Relaxed structures: P-6m2 MoC(10-10) on Pbam PbZrO3(001)

8 cells of MoC(10-10) on 1 of PbZrO3(001), with [0001] along [100]; the film is strained by +4.3% and +1.5% in the plane and −1.8% along its normal. The learned potential PET-MAD placed the film on the substrate, for up to three pairs of terminations. DFT then relaxed up to 6 Å on each side of the interface, with the rest of the substrate held and the rest of the film rigid, and the same atoms of each slab alone.

The interface (40 C, 40 Mo, 72 O, 24 Pb and 24 Zr atoms), relaxed in r2SCAN+rVV10:
200
Lattice="5.8805 0 0 0 11.8044 0 0 0 50.4" pbc="T T F"
Pb 0.816 1.592 7.468
Pb 3.758 4.315 7.468
Pb 1.85 7.668 7.81
O 4.185 7.847 7.772
O 1.24 9.854 7.771
Pb 4.792 10.034 7.805
O 4.606 2.264 7.935
O 1.671 3.641 7.934
O 0.28 0.316 9.361
O 3.228 5.578 9.367
O 0.258 6.092 9.603
O 3.192 11.617 9.599
Zr 4.489 7.271 9.738
Zr 1.544 10.436 9.736
Zr 4.364 1.495 9.872
Zr 1.427 4.406 9.871
O 2.529 8.52 9.877
O 5.467 9.186 9.876
O 2.973 2.888 10.378
O 0.034 3.013 10.376
O 4.12 7.146 11.801
O 1.182 10.557 11.8
O 4.71 1.018 11.88
Pb 1.242 1.542 11.859
Pb 4.179 4.365 11.859
O 1.774 4.884 11.882
Pb 1.685 7.46 11.869
Pb 4.629 10.252 11.871
O 0.182 2.816 13.643
O 3.122 3.086 13.643
O 2.759 8.718 13.643
O 5.699 8.989 13.643
Zr 4.36 1.469 13.908
Zr 1.42 4.433 13.908
Zr 4.46 7.371 13.908
Zr 1.52 10.335 13.908
O 2.94 0 14.088
O 0 5.902 14.088
O 0 0 14.295
O 2.94 5.902 14.295
Pb 1.189 1.45 15.953
O 4.562 1.858 15.953
O 1.622 4.045 15.953
Pb 4.129 4.452 15.953
Pb 1.752 7.352 15.953
O 4.259 7.76 15.953
O 1.319 9.947 15.953
Pb 4.692 10.354 15.953
O 0 0 17.611
O 2.94 5.902 17.611
O 2.94 0 17.818
O 0 5.902 17.818
Zr 4.36 1.469 17.998
Zr 1.42 4.433 17.998
Zr 4.46 7.371 17.998
Zr 1.52 10.335 17.998
O 0.182 2.816 18.264
O 3.122 3.086 18.264
O 2.759 8.718 18.264
O 5.699 8.989 18.264
O 4.705 1.11 20.05
Pb 1.231 1.52 20.05
Pb 4.172 4.382 20.05
O 1.764 4.792 20.05
O 4.116 7.013 20.05
Pb 1.709 7.422 20.05
Pb 4.649 10.284 20.05
O 1.176 10.694 20.05
O 0.182 2.816 21.836
O 3.122 3.086 21.836
O 2.759 8.718 21.836
O 5.699 8.989 21.836
Zr 4.36 1.469 22.101
Zr 1.42 4.433 22.101
Zr 4.46 7.371 22.101
Zr 1.52 10.335 22.101
O 2.94 0 22.281
O 0 5.902 22.281
O 0 0 22.488
O 2.94 5.902 22.488
Pb 1.189 1.45 24.146
O 4.562 1.858 24.146
O 1.622 4.045 24.146
Pb 4.129 4.452 24.146
Pb 1.752 7.352 24.146
O 4.259 7.76 24.146
O 1.319 9.947 24.146
Pb 4.692 10.354 24.146
O 0 0 25.804
O 2.94 5.902 25.804
O 2.944 0.004 26.023
O 0.014 5.913 26.032
Zr 4.377 1.466 26.204
Zr 1.425 4.421 26.185
Zr 4.452 7.374 26.181
Zr 1.517 10.345 26.201
O 0.162 2.835 26.445
O 3.13 3.084 26.467
O 2.772 8.743 26.465
O 5.72 8.973 26.476
Pb 4.202 4.421 28.231
O 1.784 4.837 28.228
O 4.111 6.966 28.211
Pb 1.653 7.359 28.241
Pb 4.622 10.224 28.238
O 4.763 1.042 28.278
Pb 1.263 1.525 28.273
O 1.124 10.801 28.257
O 0.013 8.81 29.806
O 3.035 3.06 29.926
O 0.12 2.827 30.027
O 2.95 8.873 29.964
Zr 4.211 1.529 30.234
Zr 4.467 7.325 30.245
Zr 1.545 10.209 30.224
O 2.681 0.169 30.33
Zr 1.415 4.431 30.262
O 0.031 5.905 30.426
O 2.973 5.93 30.685
O 5.192 11.097 31.09
C 4.654 10.575 32.232
C 4.499 1.608 32.477
C 1.542 4.47 32.532
C 4.528 7.557 32.499
C 1.581 10.409 32.507
C 1.569 7.545 32.639
C 1.576 1.59 32.655
C 4.506 4.513 32.675
Mo 3.033 6.013 32.988
Mo 0.138 0.127 33.127
Mo 3.039 0.119 33.058
Mo 0.092 3.063 33.135
Mo 3.031 3.059 33.145
Mo 0.098 6.022 33.054
Mo 0.12 8.966 33.128
Mo 3.026 8.959 33.095
C 1.566 0.114 34.796
C 4.497 0.121 34.766
C 1.559 3.074 34.825
C 4.499 3.068 34.823
C 1.556 6.025 34.755
C 4.506 6.026 34.755
C 1.574 8.97 34.814
C 4.497 8.972 34.766
Mo 0.092 1.591 35.594
Mo 3.035 1.588 35.589
Mo 0.095 4.55 35.584
Mo 3.031 4.552 35.582
Mo 0.093 7.495 35.577
Mo 3.037 7.494 35.57
Mo 0.089 10.447 35.588
Mo 3.033 10.447 35.576
C 1.562 1.593 37.242
C 4.502 1.593 37.242
C 1.562 4.544 37.242
C 4.502 4.544 37.242
C 1.562 7.495 37.242
C 4.502 7.495 37.242
C 1.562 10.446 37.242
C 4.502 10.446 37.242
Mo 0.092 0.118 38.063
Mo 3.032 0.118 38.063
Mo 0.092 3.069 38.063
Mo 3.032 3.069 38.063
Mo 0.092 6.02 38.063
Mo 3.032 6.02 38.063
Mo 0.092 8.971 38.063
Mo 3.032 8.971 38.063
C 1.556 0.118 39.724
C 4.496 0.118 39.724
C 1.556 3.069 39.724
C 4.496 3.069 39.724
C 1.556 6.02 39.724
C 4.496 6.02 39.724
C 1.556 8.971 39.724
C 4.496 8.971 39.724
Mo 0.091 1.592 40.546
Mo 3.032 1.592 40.546
Mo 0.091 4.543 40.546
Mo 3.032 4.543 40.546
Mo 0.091 7.495 40.546
Mo 3.032 7.495 40.546
Mo 0.091 10.446 40.546
Mo 3.032 10.446 40.546
C 1.558 1.59 42.297
C 4.498 1.59 42.297
C 1.558 4.541 42.297
C 4.498 4.541 42.297
C 1.558 7.492 42.297
C 4.498 7.492 42.297
C 1.558 10.443 42.297
C 4.498 10.443 42.297
Mo 0.09 0.115 42.916
Mo 3.03 0.115 42.916
Mo 0.09 3.066 42.916
Mo 3.03 3.066 42.916
Mo 0.09 6.017 42.916
Mo 3.03 6.017 42.916
Mo 0.09 8.968 42.916
Mo 3.03 8.968 42.916

The strained slab of P-6m2 MoC(10-10) alone (40 C and 40 Mo atoms), relaxed in r2SCAN+rVV10:
80
Lattice="5.8805 0 0 0 11.8044 0 0 0 24" pbc="T T F"
C 1.572 1.614 6.817
C 4.513 1.614 6.817
C 1.572 4.566 6.817
C 4.513 4.566 6.817
C 1.572 7.516 6.817
C 4.512 7.516 6.817
C 1.571 10.468 6.817
C 4.512 10.469 6.817
Mo 0.104 0.139 7.343
Mo 3.045 0.139 7.343
Mo 0.103 3.09 7.343
Mo 3.043 3.09 7.343
Mo 0.104 6.041 7.343
Mo 3.045 6.041 7.343
Mo 0.103 8.992 7.343
Mo 3.043 8.992 7.343
C 1.574 0.139 9.044
C 4.514 0.139 9.044
C 1.57 3.09 9.044
C 4.511 3.09 9.044
C 1.574 6.041 9.044
C 4.514 6.041 9.044
C 1.57 8.992 9.044
C 4.51 8.992 9.043
Mo 0.103 1.615 9.831
Mo 3.044 1.615 9.831
Mo 0.103 4.566 9.831
Mo 3.044 4.566 9.831
Mo 0.103 7.517 9.831
Mo 3.044 7.517 9.831
Mo 0.103 10.468 9.831
Mo 3.044 10.468 9.831
C 1.573 1.615 11.491
C 4.513 1.615 11.491
C 1.573 4.566 11.491
C 4.513 4.566 11.491
C 1.573 7.517 11.491
C 4.513 7.517 11.491
C 1.573 10.468 11.491
C 4.513 10.468 11.491
Mo 0.103 0.139 12.313
Mo 3.043 0.139 12.313
Mo 0.103 3.09 12.313
Mo 3.043 3.09 12.313
Mo 0.103 6.041 12.313
Mo 3.043 6.041 12.313
Mo 0.103 8.992 12.313
Mo 3.043 8.992 12.313
C 1.567 0.139 13.974
C 4.507 0.139 13.974
C 1.567 3.09 13.974
C 4.507 3.09 13.974
C 1.567 6.041 13.974
C 4.507 6.041 13.974
C 1.567 8.992 13.974
C 4.507 8.992 13.974
Mo 0.102 1.614 14.795
Mo 3.043 1.614 14.795
Mo 0.102 4.565 14.795
Mo 3.043 4.565 14.795
Mo 0.102 7.516 14.795
Mo 3.043 7.516 14.795
Mo 0.102 10.467 14.795
Mo 3.043 10.467 14.795
C 1.569 1.611 16.547
C 4.509 1.611 16.547
C 1.569 4.562 16.547
C 4.509 4.562 16.547
C 1.569 7.513 16.547
C 4.509 7.513 16.547
C 1.569 10.465 16.547
C 4.509 10.465 16.547
Mo 0.101 0.136 17.166
Mo 3.041 0.136 17.166
Mo 0.101 3.087 17.166
Mo 3.041 3.087 17.166
Mo 0.101 6.038 17.166
Mo 3.041 6.038 17.166
Mo 0.101 8.99 17.166
Mo 3.041 8.99 17.166

The interface (40 C, 40 Mo, 72 O, 24 Pb and 24 Zr atoms), relaxed in r2SCAN+rVV10:
200
Lattice="5.8805 0 0 0 11.8044 0 0 0 50.4" pbc="T T F"
Pb 1.123 1.361 7.614
Pb 4.069 4.543 7.622
Pb 1.805 7.257 7.629
Pb 4.75 10.448 7.629
O 4.814 0.945 7.752
O 1.878 4.953 7.753
O 3.997 6.843 7.755
O 1.06 10.867 7.754
O 0.334 2.697 9.434
O 3.272 3.201 9.433
O 2.614 8.608 9.434
O 5.556 9.095 9.429
Zr 4.384 1.483 9.719
Zr 1.443 4.419 9.72
Zr 4.435 7.383 9.718
Zr 1.496 10.324 9.719
O 5.875 5.896 9.787
O 2.944 11.802 9.79
O 2.935 5.903 10.257
O 5.878 11.8 10.259
Pb 1.174 1.439 11.794
O 4.551 1.85 11.782
O 1.608 4.05 11.782
Pb 4.113 4.468 11.794
Pb 1.763 7.347 11.796
O 4.275 7.749 11.781
O 1.337 9.956 11.782
Pb 4.701 10.369 11.796
O 0 0 13.446
O 2.94 5.902 13.446
O 2.94 0 13.653
O 0 5.902 13.653
Zr 4.36 1.469 13.833
Zr 1.42 4.433 13.833
Zr 4.46 7.371 13.833
Zr 1.52 10.335 13.833
O 0.182 2.816 14.099
O 3.122 3.086 14.099
O 2.759 8.718 14.099
O 5.699 8.989 14.099
O 4.705 1.11 15.884
Pb 1.231 1.52 15.884
Pb 4.172 4.382 15.884
O 1.764 4.792 15.884
O 4.116 7.013 15.884
Pb 1.709 7.422 15.884
Pb 4.649 10.284 15.884
O 1.176 10.694 15.884
O 0.182 2.816 17.671
O 3.122 3.086 17.671
O 2.759 8.718 17.671
O 5.699 8.989 17.671
Zr 4.36 1.469 17.936
Zr 1.42 4.433 17.936
Zr 4.46 7.371 17.936
Zr 1.52 10.335 17.936
O 2.94 0 18.116
O 0 5.902 18.116
O 0 0 18.323
O 2.94 5.902 18.323
Pb 1.189 1.45 19.981
O 4.562 1.858 19.981
O 1.622 4.045 19.981
Pb 4.129 4.452 19.981
Pb 1.752 7.352 19.981
O 4.259 7.76 19.981
O 1.319 9.947 19.981
Pb 4.692 10.354 19.981
O 0 0 21.639
O 2.94 5.902 21.639
O 2.94 0 21.846
O 0 5.902 21.846
Zr 4.36 1.469 22.026
Zr 1.42 4.433 22.026
Zr 4.46 7.371 22.026
Zr 1.52 10.335 22.026
O 0.182 2.816 22.291
O 3.122 3.086 22.291
O 2.759 8.718 22.291
O 5.699 8.989 22.291
O 4.705 1.11 24.077
Pb 1.231 1.52 24.077
Pb 4.172 4.382 24.077
O 1.764 4.792 24.077
O 4.116 7.013 24.077
Pb 1.709 7.422 24.077
Pb 4.649 10.284 24.077
O 1.176 10.694 24.077
O 0.161 2.836 25.814
O 3.1 3.064 25.818
O 2.783 8.742 25.81
O 5.724 8.963 25.818
Zr 4.373 1.491 26.124
Zr 1.431 4.415 26.126
Zr 4.446 7.394 26.124
Zr 1.506 10.315 26.126
O 5.871 5.895 26.372
O 2.947 11.8 26.375
O 2.935 5.904 26.544
O 0.002 11.803 26.545
Pb 1.286 1.362 28.198
O 4.544 1.93 28.16
O 1.584 3.972 28.16
Pb 4.24 4.551 28.2
Pb 1.648 7.264 28.201
O 4.275 7.834 28.16
O 1.37 9.871 28.161
Pb 4.563 10.458 28.201
O 0.001 -0.001 29.816
O 2.937 5.903 29.818
O 5.873 5.9 29.841
O 2.946 11.801 29.839
Zr 4.349 1.507 30.158
Zr 1.409 4.404 30.156
Zr 4.466 7.409 30.157
Zr 1.521 10.306 30.155
O 0.006 2.935 30.598
O 2.946 2.968 30.596
O 2.933 8.838 30.602
O 5.873 8.871 30.594
C 4.417 1.402 32.442
C 1.476 4.498 32.443
C 4.405 7.304 32.443
C 1.465 10.4 32.444
C 1.473 1.445 32.575
C 4.412 4.455 32.578
C 1.466 7.347 32.576
C 4.407 10.357 32.578
Mo 0.004 2.95 32.911
Mo 2.944 2.95 32.91
Mo 2.935 8.852 32.908
Mo 5.876 8.852 32.912
Mo 5.878 0 33.044
Mo 2.938 5.901 33.044
Mo 5.878 5.902 33.045
Mo 2.938 11.803 33.045
C 4.409 0.004 34.738
C 4.41 2.947 34.654
C 1.469 2.953 34.654
C 1.469 5.896 34.738
C 4.409 5.906 34.738
C 4.411 8.85 34.654
C 1.47 8.855 34.654
C 1.469 11.799 34.738
Mo 2.94 1.48 35.483
Mo 5.879 1.48 35.483
Mo 0 4.42 35.483
Mo 2.938 4.42 35.483
Mo 2.939 7.382 35.483
Mo 5.878 7.382 35.483
Mo 2.938 10.322 35.483
Mo 5.879 10.322 35.483
C 1.468 1.475 37.141
C 4.409 1.475 37.141
C 1.468 4.426 37.141
C 4.409 4.426 37.141
C 1.468 7.377 37.141
C 4.409 7.377 37.141
C 1.468 10.328 37.141
C 4.409 10.328 37.141
Mo 2.939 -0.001 37.962
Mo 5.879 -0.001 37.962
Mo 2.939 2.95 37.962
Mo 5.879 2.95 37.962
Mo 2.939 5.901 37.962
Mo 5.879 5.901 37.962
Mo 2.939 8.852 37.962
Mo 5.879 8.852 37.962
C 1.462 -0.001 39.623
C 4.402 -0.001 39.623
C 1.462 2.95 39.623
C 4.402 2.95 39.623
C 1.462 5.901 39.623
C 4.402 5.901 39.623
C 1.462 8.852 39.623
C 4.402 8.852 39.623
Mo 2.938 1.474 40.444
Mo 5.878 1.474 40.444
Mo 2.938 4.425 40.444
Mo 5.878 4.425 40.444
Mo 2.938 7.376 40.444
Mo 5.878 7.376 40.444
Mo 2.938 10.327 40.444
Mo 5.878 10.327 40.444
C 1.464 1.471 42.196
C 4.404 1.471 42.196
C 1.464 4.422 42.196
C 4.404 4.422 42.196
C 1.464 7.373 42.196
C 4.404 7.373 42.196
C 1.464 10.325 42.196
C 4.404 10.325 42.196
Mo 2.937 2.947 42.815
Mo 5.877 2.947 42.815
Mo 2.937 5.899 42.815
Mo 5.877 5.899 42.815
Mo 2.937 8.85 42.815
Mo 5.877 8.85 42.815
Mo 2.937 11.801 42.815
Mo 5.877 11.801 42.815

The interface (40 C, 40 Mo, 72 O, 24 Pb and 24 Zr atoms), relaxed in r2SCAN+rVV10:
200
Lattice="5.8805 0 0 0 11.8044 0 0 0 50.4" pbc="T T F"
O 0.055 2.835 7.326
O 2.994 3.064 7.328
O 2.888 8.742 7.324
O 5.832 8.959 7.314
O 2.938 0.002 7.601
Zr 4.312 1.585 7.628
Zr 1.372 4.317 7.63
O 5.872 5.895 7.606
Zr 4.505 7.492 7.628
Zr 1.564 10.216 7.631
O 2.937 5.903 7.911
O 0.001 11.802 7.911
Pb 1.255 1.322 9.426
Pb 4.201 4.589 9.423
Pb 1.68 7.224 9.435
Pb 4.617 10.495 9.442
O 4.401 1.775 9.568
O 1.453 4.12 9.569
O 4.426 7.681 9.568
O 1.484 10.019 9.57
O 0.002 0 11.165
O 2.937 5.905 11.162
O 5.878 5.901 11.504
O 2.945 11.802 11.501
Zr 4.368 1.481 11.644
Zr 1.427 4.426 11.643
Zr 4.452 7.381 11.643
Zr 1.513 10.328 11.644
O 0.182 2.816 11.901
O 3.122 3.086 11.901
O 2.759 8.718 11.901
O 5.699 8.989 11.901
O 4.705 1.11 13.687
Pb 1.231 1.52 13.687
Pb 4.172 4.382 13.687
O 1.764 4.792 13.687
O 4.116 7.013 13.687
Pb 1.709 7.422 13.687
Pb 4.649 10.284 13.687
O 1.176 10.694 13.687
O 0.182 2.816 15.473
O 3.122 3.086 15.473
O 2.759 8.718 15.473
O 5.699 8.989 15.473
Zr 4.36 1.469 15.738
Zr 1.42 4.433 15.738
Zr 4.46 7.371 15.738
Zr 1.52 10.335 15.738
O 2.94 0 15.918
O 0 5.902 15.918
O 0 0 16.125
O 2.94 5.902 16.125
Pb 1.189 1.45 17.783
O 4.562 1.858 17.783
O 1.622 4.045 17.783
Pb 4.129 4.452 17.783
Pb 1.752 7.352 17.783
O 4.259 7.76 17.783
O 1.319 9.947 17.783
Pb 4.692 10.354 17.783
O 0 0 19.441
O 2.94 5.902 19.441
O 2.94 0 19.648
O 0 5.902 19.648
Zr 4.36 1.469 19.828
Zr 1.42 4.433 19.828
Zr 4.46 7.371 19.828
Zr 1.52 10.335 19.828
O 0.182 2.816 20.094
O 3.122 3.086 20.094
O 2.759 8.718 20.094
O 5.699 8.989 20.094
O 4.705 1.11 21.88
Pb 1.231 1.52 21.88
Pb 4.172 4.382 21.88
O 1.764 4.792 21.88
O 4.116 7.013 21.88
Pb 1.709 7.422 21.88
Pb 4.649 10.284 21.88
O 1.176 10.694 21.88
O 0.182 2.816 23.666
O 3.122 3.086 23.666
O 2.759 8.718 23.666
O 5.699 8.989 23.666
Zr 4.36 1.469 23.931
Zr 1.42 4.433 23.931
Zr 4.46 7.371 23.931
Zr 1.52 10.335 23.931
O 2.94 0 24.111
O 0 5.902 24.111
O 0 0 24.318
O 2.94 5.902 24.318
Pb 1.123 1.417 26.019
O 4.552 1.801 26
O 1.49 4.055 25.976
Pb 4.276 4.585 26.013
Pb 1.825 7.321 26.033
O 4.274 7.703 25.997
O 1.429 9.962 25.973
Pb 4.576 10.47 26.003
O 2.947 5.847 27.578
O 5.877 11.76 27.564
Zr 1.451 4.384 27.902
O 5.873 5.859 27.924
Zr 1.49 10.278 27.904
O 2.917 11.779 27.991
Zr 4.336 1.543 28.106
Zr 4.5 7.453 28.106
O 2.805 8.757 28.23
O 0.127 2.867 28.267
O 2.996 3.065 28.413
O 5.801 9.004 28.404
O 4.88 0.947 29.97
O 3.96 6.888 29.973
Pb 1.269 1.484 30.168
Pb 4.415 4.679 30.228
Pb 1.725 7.364 30.224
Pb 4.322 10.565 30.231
O 1.817 4.841 31.07
O 1.756 10.812 31.077
C 1.754 4.843 32.416
C 1.732 10.748 32.42
C 1.795 7.806 32.623
C 1.697 1.893 32.657
C 4.682 4.868 32.69
C 4.673 10.764 32.686
C 4.659 1.921 32.792
C 4.728 7.816 32.766
Mo 0.241 0.431 33.31
Mo 3.225 0.434 33.298
Mo 0.254 3.359 33.301
Mo 3.223 3.358 33.3
Mo 0.239 6.336 33.301
Mo 3.229 6.339 33.307
Mo 0.243 9.264 33.296
Mo 3.217 9.257 33.306
C 1.731 0.427 34.947
C 1.732 3.376 34.947
C 1.748 6.326 34.942
C 1.746 9.281 34.942
C 4.67 0.429 34.974
C 4.674 3.383 34.977
C 4.686 6.331 34.973
C 4.684 9.285 34.977
Mo 0.268 1.906 35.769
Mo 3.205 1.906 35.767
Mo 0.27 4.855 35.77
Mo 3.208 4.854 35.77
Mo 0.269 7.809 35.767
Mo 3.207 7.808 35.767
Mo 0.269 10.758 35.771
Mo 3.206 10.759 35.77
C 1.738 1.904 37.427
C 4.678 1.904 37.427
C 1.738 4.855 37.427
C 4.678 4.855 37.427
C 1.738 7.806 37.427
C 4.678 7.806 37.427
C 1.738 10.757 37.427
C 4.678 10.757 37.427
Mo 0.268 0.428 38.249
Mo 3.208 0.428 38.249
Mo 0.268 3.379 38.249
Mo 3.208 3.379 38.249
Mo 0.268 6.331 38.249
Mo 3.208 6.331 38.249
Mo 0.268 9.282 38.249
Mo 3.208 9.282 38.249
C 1.732 0.428 39.91
C 4.672 0.428 39.91
C 1.732 3.379 39.91
C 4.672 3.379 39.91
C 1.732 6.331 39.91
C 4.672 6.331 39.91
C 1.732 9.282 39.91
C 4.672 9.282 39.91
Mo 0.267 1.903 40.731
Mo 3.208 1.903 40.731
Mo 0.267 4.854 40.731
Mo 3.208 4.854 40.731
Mo 0.267 7.805 40.731
Mo 3.208 7.805 40.731
Mo 0.267 10.756 40.731
Mo 3.208 10.756 40.731
C 1.734 1.901 42.483
C 4.674 1.901 42.483
C 1.734 4.852 42.483
C 4.674 4.852 42.483
C 1.734 7.803 42.483
C 4.674 7.803 42.483
C 1.734 10.754 42.483
C 4.674 10.754 42.483
Mo 0.266 0.426 43.102
Mo 3.206 0.426 43.102
Mo 0.266 3.377 43.102
Mo 3.206 3.377 43.102
Mo 0.266 6.328 43.102
Mo 3.206 6.328 43.102
Mo 0.266 9.279 43.102
Mo 3.206 9.279 43.102
